Relaxed point defects in AgBiSeK4 (Imma)

Each is one defect in a periodic cell, named by the atoms that it adds and removes. Nearby atoms may have rearranged, and its site needn't be the most stable one. Unless it was free, the lattice is the bulk crystal's, which may come from another functional.

One Ag vacancy (Ag9Bi10K40Se10, net moment 1 μB), relaxed in r2SCAN+rVV10:
69
Lattice="9.5339 9.02 -4.31 -19.0679 0 0 9.5339 21.0467 4.31" pbc="T T T"
K -6.006 10.526 -3.368
K 6.006 10.526 -3.368
K -1.792 7.552 -3.078
K 1.792 7.552 -3.078
K -1.791 13.525 -3.072
K 1.791 13.525 -3.072
Bi 0 10.537 -2.305
Bi 0 16.526 -2.34
Bi -9.534 10.399 -2.241
Se -4.767 7.519 -2.138
Se 4.767 7.519 -2.138
Se -4.773 13.524 -2.147
Se 4.773 13.524 -2.147
Bi -9.534 4.426 -1.972
Bi 9.534 16.565 -1.951
K -11.299 7.475 -1.294
K -7.769 7.475 -1.294
K -7.775 13.498 -1.285
K 7.775 13.498 -1.285
K 7.737 19.571 -1.155
K 11.331 19.571 -1.155
K -3.489 16.533 -0.959
K 3.489 16.533 -0.959
K -3.477 22.538 -0.975
K 3.477 22.538 -0.975
K -3.49 4.532 -0.947
K 3.49 4.532 -0.947
K -3.48 10.527 -0.927
K 3.48 10.527 -0.927
Ag 0 3.153 0.011
Ag 0 6.096 -0.004
Ag 0 9.054 0.033
Ag 0 12.039 0.019
Ag 0 15.033 0
Ag 0 18.028 -0.019
Ag 0 21.012 -0.033
Ag 0 23.971 0.004
Ag 0 26.914 -0.011
K -3.48 19.54 0.927
K 3.48 19.54 0.927
K -3.49 25.534 0.947
K 3.49 25.534 0.947
K -3.477 7.529 0.975
K 3.477 7.529 0.975
K -3.489 13.534 0.959
K 3.489 13.534 0.959
K -11.331 10.496 1.155
K -7.737 10.496 1.155
K -7.775 16.569 1.285
K 7.775 16.569 1.285
K 7.769 22.592 1.294
K 11.299 22.592 1.294
Bi -9.534 13.502 1.951
Bi 9.534 25.641 1.972
Se -4.773 16.543 2.147
Se 4.773 16.543 2.147
Se -4.767 22.548 2.138
Se 4.767 22.548 2.138
Se -4.767 10.523 2.155
Se 4.767 10.523 2.155
Bi 9.534 19.668 2.241
Bi 0 13.541 2.34
Bi 0 19.53 2.305
K -1.791 16.542 3.072
K 1.791 16.542 3.072
K -1.792 22.515 3.078
K 1.792 22.515 3.078
K -6.006 19.541 3.368
K 6.006 19.541 3.368
